Relaxed surfaces of CaGe2O5 (Pbca)

Miller indices refer to the conventional cell with roughly a = 5.3 Å, b = 9.6 Å, c = 13.3 Å. A slab's termination, or an adsorbate's site, needn't be the most stable one. Unless it was free, the lattice is the bulk crystal's, which may come from another functional.

A (101) slab (24 Ca, 48 Ge and 120 O atoms), relaxed in r2SCAN with the first 112 atoms held:
192
Lattice="9.6194 0 0 0 14.5505 0 0 0 32.251" pbc="T T F"
O 1.551 12.714 11.749
Ge 0.105 5.976 11.955
Ge 6.51 6.539 11.963
O 3.643 2.559 12.1
Ge 3.109 13.774 12.066
O 4.834 7.285 12.183
O 9.595 0.417 12.345
O 0.698 9.997 12.26
O 4.785 14.467 12.417
O 5.508 4.887 12.503
O 0.024 7.599 12.579
Ge 7.919 1.11 12.696
O 8.453 12.325 12.662
Ge 1.701 8.345 12.8
Ge 4.914 8.908 12.808
O 6.36 2.17 13.014
O 0.698 4.675 13.036
O 3.643 12.178 13.031
Ge 4.705 1.525 13.077
Ca 1.486 2.324 13.162
O 2.355 6.687 13.288
O 3.259 9.333 13.296
Ca 8.133 9.547 13.293
O 2.455 0.094 13.559
O 7.165 6.523 13.7
Ca 1.486 11.62 13.965
O 6.36 11.834 13.962
O 7.264 14.48 13.971
Ca 8.133 4.293 14.096
O 8.921 1.942 14.223
O 3.259 4.447 14.245
Ge 4.914 5.092 14.182
O 5.976 8.989 14.227
Ge 4.705 12.26 14.451
Ge 7.919 12.823 14.459
Ge 1.701 5.507 14.562
O 1.166 8.843 14.596
O 9.595 13.568 14.68
O 4.111 1.73 14.756
O 4.834 6.7 14.842
O 0.024 6.2 14.913
O 8.921 11.171 14.999
O 4.785 13.883 15.075
O 5.976 4.058 15.159
Ge 6.51 7.394 15.192
Ge 3.109 0.078 15.296
Ge 9.515 0.641 15.304
O 1.166 3.911 15.527
O 8.069 8.454 15.51
O 4.111 10.959 15.532
Ge 0.105 7.809 15.573
Ca 3.323 8.608 15.659
O 1.551 1.066 15.792
Ca 6.296 1.28 15.79
O 2.455 12.971 15.784
O 2.355 6.377 16.055
O 7.264 12.807 16.196
Ca 3.323 3.353 16.461
O 8.069 3.567 16.459
O 7.165 6.213 16.467
Ca 6.296 10.577 16.592
O 8.453 0.722 16.724
O 5.508 8.225 16.719
O 1.551 10.73 16.741
Ge 9.515 11.375 16.678
Ge 0.105 3.993 16.947
Ge 6.51 4.556 16.955
O 3.643 0.576 17.092
Ge 3.109 11.79 17.059
O 4.834 5.301 17.176
O 0.698 8.013 17.252
O 9.595 12.984 17.338
O 4.785 12.484 17.409
O 5.508 2.904 17.495
O 0.024 5.616 17.571
O 8.453 10.342 17.655
Ge 7.919 13.677 17.689
Ge 1.701 6.361 17.792
Ge 4.914 6.924 17.8
O 6.36 0.187 18.006
O 0.698 2.692 18.028
O 3.643 10.195 18.024
Ge 4.705 14.092 18.069
Ca 1.486 0.341 18.155
O 2.355 4.704 18.28
O 3.259 7.35 18.289
Ca 8.133 7.564 18.286
O 2.455 12.661 18.551
O 7.165 4.54 18.692
Ca 1.486 9.637 18.958
O 6.36 9.851 18.955
O 7.264 12.497 18.963
Ca 8.133 2.31 19.089
O 3.259 2.463 19.237
Ge 4.914 3.108 19.174
O 5.976 7.006 19.22
O 8.921 14.509 19.215
Ge 4.705 10.277 19.443
Ge 7.919 10.84 19.451
Ge 1.701 3.523 19.555
O 1.166 6.859 19.589
O 9.595 11.585 19.672
O 4.111 14.297 19.748
O 4.834 4.717 19.834
O 0.024 4.217 19.906
O 8.921 9.187 19.991
O 4.785 11.899 20.068
O 5.976 2.075 20.151
Ge 6.51 5.411 20.185
Ge 3.109 12.645 20.288
Ge 9.515 13.208 20.296
O 8.069 6.471 20.502
O 5.711 6.058 7.512
Ca 7.838 5.535 7.957
O 3.37 13.922 8.049
Ge 5.177 6.881 8.884
O 8.067 7.408 8.877
O 6.318 13.85 8.999
O 3.36 6.724 9.124
Ca 1.447 13.413 9.061
O 8.876 4.056 9.189
O 5.607 8.583 9.249
Ge 4.581 14.212 9.192
O 9.543 0.86 9.264
O 0.756 8.587 9.254
O 7.357 1.941 9.408
O 4.45 1.47 9.644
O 1.447 11.154 9.635
Ge 7.752 0.226 9.67
Ge 1.932 7.468 9.82
Ge 7.318 8.589 9.825
Ge 9.238 2.529 9.883
O 8.838 13.165 10.046
O 8.24 10.11 10.135
O 1.592 2.922 10.335
O 5.794 5.867 10.262
Ge 0.389 10.014 10.343
Ge 2.972 1.889 10.487
O 4.115 12.993 10.532
O 1.272 6.002 10.597
Ca 6.71 3.607 10.792
O 2.306 0.332 10.864
Ca 3.28 10.817 11.041
O 2.552 8.412 11.157
O 7.215 0.095 11.371
Ca 3.477 5.551 11.517
O 7.228 8.135 11.54
O 8.059 5.449 11.633
Ca 6.281 12.472 11.573
O 8.624 2.61 11.655
Ge 9.499 13.365 11.693
O 5.361 10.227 11.751
O 4.258 8.957 20.5
O 0.995 2.024 20.596
Ge 0.12 5.819 20.558
O 1.561 13.735 20.618
Ca 3.338 6.712 20.678
O 2.392 11.049 20.711
Ca 6.142 13.633 20.734
O 2.405 4.539 20.88
O 7.068 10.772 21.094
Ca 6.34 8.368 21.21
O 7.314 4.301 21.387
Ca 2.91 1.027 21.459
O 5.505 6.191 21.719
O 8.347 13.182 21.654
Ge 6.648 2.745 21.764
O 8.028 1.712 21.916
Ge 9.231 9.17 21.908
O 3.826 13.318 21.989
O 1.38 9.074 22.116
O 0.781 6.019 22.205
Ge 0.381 2.105 22.368
Ge 2.302 10.595 22.426
Ge 7.687 11.716 22.431
O 5.169 3.164 22.607
Ge 1.867 4.408 22.581
O 8.172 8.03 22.616
O 2.262 2.693 22.843
O 0.076 3.773 22.987
O 4.012 10.601 23.002
O 8.863 10.597 22.997
O 0.744 0.577 23.062
Ge 5.038 4.972 23.059
O 6.26 12.46 23.127
Ca 8.172 5.771 23.19
O 3.302 5.334 23.252
O 1.553 11.776 23.374
Ge 4.442 12.303 23.367
O 6.249 5.263 24.202
Ca 1.781 13.65 24.294
O 3.908 13.126 24.739

A (131) slab (32 Ca, 64 Ge and 160 O atoms), relaxed in r2SCAN with the first 100 atoms held:
256
Lattice="14.5505 0 0 -5.9501 17.8006 0 0 0 26.0834" pbc="T T F"
O 8.507 0.388 11.014
O 4.217 13.669 11.058
Ge -2.856 16.937 11.106
O 1.913 0.562 11.245
Ge 0.078 8.124 11.162
Ge -1.343 14.068 11.161
Ge 9.377 1.998 11.271
O 10.209 3.824 11.252
Ge 8.908 5.054 11.337
Ge 1.525 5.394 11.306
Ge 6.361 10.985 11.326
Ca 0.341 11.406 11.342
Ca 3.264 2.616 11.413
Ca 8.608 8.313 11.539
Ge 5.826 14.181 11.482
O 8.358 16.62 11.538
Ca 5.58 17.324 11.61
O 4.887 4.477 11.672
O 1.73 7.128 11.714
Ca 12.56 3.292 11.847
Ca 9.637 12.082 11.776
O 6.859 12.786 11.848
Ge 9.392 15.224 11.903
Ca 6.276 0.199 12.043
Ge 12.26 6.55 12.049
Ca 3.353 8.989 11.973
Ge 0.256 0.62 12.059
Ge 5.092 6.211 12.079
O 10.959 7.781 12.133
Ge -2.76 9.607 12.115
O 4.704 11.042 12.141
Ge 6.539 3.481 12.223
Ge 2.01 15.337 12.225
Ge 3.523 12.468 12.279
O -3.55 15.736 12.327
O 0.24 2.435 12.447
O 6.7 6.809 12.368
O -1.89 11.216 12.371
O 1.928 13.569 12.351
O 8.197 2.717 12.51
O -0.668 7.032 12.454
O 3.633 15.906 12.495
O 0.576 9.347 12.583
O 2.17 4.446 12.665
O 10.437 1.423 12.753
O -0.917 13.584 12.817
O -2.025 17.68 12.775
O 7.35 10.561 12.906
O 6.03 15.273 12.889
O 8.989 5.675 12.997
O 10.195 10.13 13.086
O 13.154 0.532 13.194
O 11.834 5.245 13.178
O 5.551 2.221 13.266
O 8.747 14.383 13.33
O 0.709 15.926 13.309
O 2.463 11.359 13.419
O 4.058 6.459 13.501
O 5.301 8.773 13.63
O -3.563 13.089 13.574
O 4.394 13.371 13.636
O -4.949 17.7 13.589
O 2.706 2.236 13.733
O 6.523 4.589 13.712
O -2.067 8.996 13.715
O 8.184 0.07 13.756
Ge 1.11 3.337 13.804
Ge 2.624 0.468 13.859
O -0.07 4.763 13.943
Ge -1.906 12.324 13.86
Ge 7.394 6.199 13.968
O 8.225 8.025 13.95
Ge 6.924 9.255 14.035
Ge -0.458 9.595 14.004
Ge 4.378 15.186 14.024
Ca -1.643 15.607 14.04
Ca 1.28 6.817 14.111
Ge 9.792 0.581 14.18
O 12.325 3.02 14.236
Ca 6.624 12.514 14.237
Ca 9.547 3.724 14.308
O 2.904 8.678 14.369
O -0.254 11.329 14.412
Ca 10.577 7.492 14.545
Ca 7.654 16.282 14.474
O 4.876 16.986 14.546
Ge 13.359 1.624 14.601
Ca 4.293 4.399 14.741
Ge 10.277 10.751 14.747
Ca 1.37 13.189 14.671
Ge 12.823 4.82 14.757
Ge 3.108 10.412 14.777
O 8.975 11.982 14.831
Ge 9.807 13.808 14.813
O 2.72 15.243 14.839
Ge 5.976 1.738 14.923
Ge 4.556 7.682 14.921
O 0.417 2.136 15.025
Ge 1.54 16.669 14.977
O -3.873 15.417 15.069
O 2.333 4.73 7.234
O -0.261 8.827 7.425
Ca 1.321 6.916 7.746
O 0.307 11.829 7.749
Ca 6.087 12.523 7.666
O 7.724 11.004 7.754
O 8.866 5.26 7.907
O -0.918 5.764 7.867
O 11.129 9.508 7.924
O 4.685 14.405 7.857
O 7.402 14.549 7.941
O 9.473 0.798 8.022
O 12.13 1.757 7.951
O 1.141 0.133 8.052
Ca 4.678 4.966 8.093
O 3.523 11.971 8.075
O 5.932 3.206 8.215
O 3.579 7.023 8.164
O 5.714 9.042 8.157
O -2.068 14.032 8.21
O 6.396 17.069 8.227
O 0.278 2.908 8.288
O 1.946 16.091 8.25
Ge -0.026 10.163 8.427
Ca 10.147 3.477 8.51
Ge 1.782 3.739 8.475
Ca -2.134 7.797 8.451
O 8.418 8.197 8.514
Ge 7.332 9.581 8.546
Ge 5.94 15.359 8.465
Ge -0.987 12.734 8.551
Ge 11.048 0.445 8.724
Ge 8.002 6.466 8.743
O 10.332 12.378 8.737
O 6.223 6.489 8.872
Ca -0.131 16.302 8.93
O 6.803 0.513 9.017
Ge 2.372 0.729 8.968
O 2.869 2.392 8.989
Ge -3.496 10.762 9.027
Ca 2.862 14.146 9.011
Ca 8.511 16.263 8.999
Ge 13.396 2.237 9.059
Ge 4.733 7.899 9.093
O -1.628 11.152 9.128
Ge 2.56 17.468 9.212
Ge 6.774 2.276 9.346
Ge -3.729 13.973 9.417
Ge -1.018 5.356 9.535
Ge 3.813 11.089 9.492
O -3.742 15.764 9.507
O 12.603 3.743 9.574
O 4.287 16.785 9.604
O 3.829 0.047 9.692
O 8.48 2.658 9.702
O 0.068 7.057 9.727
O 3.7 9.348 9.745
O 5.563 11.533 9.767
O 2.379 4.674 9.932
O 0.769 9.72 9.913
O -0.142 13.369 10.014
O 10.985 1.494 10.289
O 12.113 6.124 10.341
O 8.996 6.474 10.307
O 6.359 15.307 10.268
O 13.78 1.128 10.4
O 7.371 9.821 10.43
O 9.266 14.063 10.561
O 10.607 10.291 10.673
O 1.383 15.818 10.704
O -1.58 8.928 10.836
O 2.658 11.653 10.773
O -2.817 13.268 10.768
O 5.911 2.218 10.925
O -0.073 4.714 10.931
O 4.528 7.337 10.855
O 7.285 4.58 10.974
O -1.331 15.812 10.959
O -2.651 11.225 15.109
O 0.014 17.794 15.124
O 6.214 6.878 15.248
O 0.105 8.468 15.228
O 4.706 11.091 15.152
O -1.277 13.587 15.158
O 7.451 2.538 15.316
O 1.975 4.152 15.311
O 8.577 5.514 15.41
O -2.699 17.788 15.379
O 9.918 1.743 15.523
O 11.813 5.985 15.654
O 7.071 9.682 15.743
O 5.404 14.678 15.683
O 12.826 0.498 15.815
O 10.188 9.332 15.776
O 8.199 14.312 15.795
O 4.776 2.436 16.069
O 3.864 6.086 16.171
O 2.254 11.132 16.151
O -0.929 4.273 16.316
O 0.933 6.458 16.339
O 4.566 8.748 16.356
O -3.847 13.147 16.381
O 0.804 15.758 16.392
Ge 5.652 10.449 16.549
O 6.581 12.062 16.509
O -5.603 16.821 16.479
O 8.376 0.042 16.577
Ge 0.821 4.716 16.591
Ge 8.363 1.832 16.666
Ge -2.141 13.529 16.737
Ge -3.877 16.138 16.872
O 6.262 4.653 16.956
Ge -0.099 7.907 16.99
Ge 5.788 13.568 17.024
Ca 1.772 1.66 17.072
Ge 8.13 5.043 17.057
O 1.765 13.414 17.094
Ge 2.261 15.077 17.116
O -2.169 15.292 17.066
Ca 4.723 17.344 17.084
O -1.589 9.316 17.212
Ca -1.185 17.304 17.153
O 8.852 3.427 17.346
Ge 11.182 9.339 17.34
Ge 8.136 15.361 17.36
Ge 5.621 3.071 17.532
Ge 11.852 6.224 17.537
Ge 13.244 0.447 17.618
O 10.766 7.609 17.57
Ca 6.768 8.008 17.633
Ge 2.852 12.067 17.608
Ca 9.037 12.329 17.574
Ge 4.659 5.643 17.657
O 4.355 12.897 17.795
O -3.263 17.515 17.833
O 6.702 1.773 17.873
O -1.081 6.763 17.927
O 1.055 8.782 17.919
O -1.298 12.6 17.868
O 6.838 16.537 17.856
O 1.111 3.834 18.009
Ca -0.044 10.84 17.99
O 3.492 15.673 18.031
O 11.782 1.257 18.142
O 7.054 14.049 18.132
O -4.839 15.008 18.062
O -0.051 1.401 18.226
O 8.055 6.297 18.159
O 5.552 10.041 18.216
O 10.319 10.546 18.176
O 4.327 3.977 18.335
O 11.46 4.802 18.329
Ca 3.313 8.89 18.337
Ca 13.097 3.283 18.417
O 4.895 6.978 18.658
O 2.301 11.076 18.849

A (112) slab (24 Ca, 48 Ge and 120 O atoms), relaxed in r2SCAN with the first 74 atoms held:
192
Lattice="11.0178 0 0 5.2386 16.4575 0 0 0 27.162" pbc="T T F"
O 1.662 4.199 11.449
Ge 8.25 13.868 11.499
O 7.049 4.074 11.629
Ge 13.705 13.813 11.579
O 4.499 1.771 11.656
Ge 3.092 3.062 11.729
O 9.748 12.801 11.679
O 12.298 15.104 11.652
Ge 8.547 3.007 11.809
O 9.86 1.62 11.874
O 4.117 12.676 11.859
O 15.122 15.186 11.944
O 7.356 1.491 12.019
O 4.183 4.528 12.002
O 6.889 12.729 12.042
O 5.809 6.552 12.118
O 2.984 6.854 12.092
O 11.17 6.4 12.336
Ge 6.941 10.899 12.294
Ge 12.395 10.844 12.373
Ge 12.76 5.615 12.458
O 8.665 6.31 12.508
Ge 11.45 1.781 12.653
Ge 7.11 5.471 12.666
O 7.274 8.97 12.731
Ca 9.731 8.953 12.819
Ge 5.8 1.637 12.861
Ca 4.153 8.883 12.92
O 12.138 9.031 13.011
O 8.438 11.104 13.356
O 2.873 2.589 13.511
O 13.825 10.979 13.536
O 13.447 13.85 13.501
O 8.583 14.135 13.46
Ca 11.04 14.058 13.506
Ca 8.715 0.214 13.555
O 11.371 3.222 13.626
O 8.598 3.412 13.611
O 5.579 10.79 13.551
Ca 5.463 13.988 13.607
Ca 3.137 0.143 13.656
O 5.594 0.067 13.702
O 0.73 0.351 13.661
O 11.304 11.613 13.651
O 5.739 3.097 13.806
O 2.04 5.171 14.151
Ca 10.025 5.319 14.242
Ca 4.447 5.249 14.343
Ge 8.378 12.565 14.301
O 6.904 5.232 14.431
Ge 7.068 8.731 14.496
Ge 13.745 12.421 14.509
O 5.512 7.892 14.654
Ge 12.436 8.587 14.704
Ge 1.782 3.358 14.789
O 3.008 7.801 14.826
Ge 7.237 3.302 14.868
O 8.369 7.65 15.044
O 7.289 1.473 15.12
O 11.193 7.348 15.07
O 6.822 12.711 15.143
O 9.995 9.674 15.16
O 15.312 15.474 15.218
O 10.061 1.525 15.303
O 4.317 12.582 15.288
Ge 11.086 11.14 15.433
Ge 5.631 11.195 15.353
O 4.43 1.4 15.483
O 7.129 10.128 15.533
O 9.678 12.431 15.506
O 7.119 15.555 15.51
Ge 0.473 0.389 15.583
Ge 5.927 0.333 15.663
O 12.515 10.003 15.713
O 5.998 6.72 7.251
O 4.591 7.205 7.284
O 4.221 4.308 7.441
O 10.232 6.815 7.522
O 7.018 4.007 7.839
O 1.413 4.377 7.883
Ge 5.667 5.155 7.979
O 8.865 15.064 7.953
O 9.937 3.977 8.149
Ge 11.004 5.419 8.192
O 8.421 8.955 8.401
O 2.873 9.018 8.522
O 5.859 9.502 8.481
Ge 14.894 13.532 8.477
Ge 4.489 8.511 8.561
Ca 7.394 10.958 8.629
Ge 2.984 4.416 8.708
Ge 9.899 8.194 8.741
Ge 9.462 13.67 8.729
O 11.382 9.016 8.791
O 9.874 11.793 8.819
Ge 8.377 4.185 8.962
Ca 12.557 10.857 9.021
O 14.717 11.767 9.192
O 11.108 14.011 9.27
O 5.439 13.871 9.429
Ca 2.699 0.034 9.625
O 6.247 0.412 9.611
O 3.032 5.871 9.65
O 11.009 0.247 9.692
O 3.236 2.936 9.68
O 5.5 5.066 9.722
O 8.406 5.744 9.718
O 11.271 5.898 9.842
O 8.082 13.277 9.775
O 13.909 14.405 9.821
Ca 5.807 2.629 9.919
O 8.29 2.638 9.852
Ca 11.247 2.786 9.885
Ca 8.548 0.28 10.108
O 4.777 7.71 10.187
Ca 12.811 7.904 10.195
Ca 7.114 8.237 10.282
Ge 11.092 15.372 10.369
O 9.602 7.784 10.549
Ge 9.722 11.424 10.62
Ge 5.335 15.176 10.573
O 8.196 10.522 10.802
Ge 4.108 11.267 10.825
Ge 4.432 6.041 10.924
Ge 9.822 6.011 11.029
O 5.622 10.386 11.065
O 9.441 15.39 11.098
O 9.865 4.155 11.245
O 13.805 10.055 11.184
O 10.993 10.344 11.183
O 12.576 12.378 11.331
O 1.694 1.693 11.38
O 6.95 15.243 11.403
O 1.601 1.824 15.831
O 12.483 12.509 15.782
O 12.467 15.417 15.759
O 4.313 10.046 15.917
O 3.185 3.857 15.979
O 11.391 4.146 15.978
O 8.556 3.816 16.097
Ge 4.356 8.191 16.133
O 9.975 15.27 16.064
Ge 9.745 8.161 16.238
Ge 10.07 2.935 16.337
O 5.981 3.68 16.36
Ge 4.455 2.778 16.542
O 4.576 6.418 16.613
Ge 14.081 15.483 16.589
Ge 8.324 15.287 16.793
Ca 7.064 5.965 16.88
Ca 12.384 6.298 16.967
O 9.401 6.491 16.975
Ca 5.63 13.922 17.054
Ca 8.371 11.573 17.243
O 2.906 8.304 17.32
Ca 13.948 11.415 17.277
O 5.888 11.564 17.31
O 5.508 16.254 17.342
O 6.096 0.924 17.387
O 5.772 8.458 17.444
O 8.677 9.136 17.44
O 11.146 8.331 17.512
O 10.942 11.266 17.482
O 14.187 13.954 17.47
Ca 11.479 14.167 17.537
O 7.931 13.79 17.551
O 8.738 0.33 17.733
O 3.069 0.191 17.892
O 10.478 2.435 17.97
Ca 1.62 3.345 18.141
Ge 5.801 10.017 18.2
O 4.304 2.409 18.343
Ge 4.715 0.532 18.433
O 2.796 5.186 18.371
Ge 4.279 6.008 18.421
Ca 6.784 3.243 18.534
Ge 11.194 9.786 18.455
O 11.304 5.184 18.64
Ge 9.689 5.691 18.601
Ge 10.301 0.67 18.686
O 8.318 4.699 18.681
O 5.757 5.247 18.761
Ge 3.174 8.783 18.97
O 4.24 10.224 19.013
Ge 8.511 9.046 19.183
O 10.551 15.595 19.209
O 12.765 9.825 19.279
O 7.16 10.194 19.323
O 3.946 7.387 19.64
O 9.957 9.894 19.721
O 9.587 6.996 19.878
O 8.179 7.482 19.911
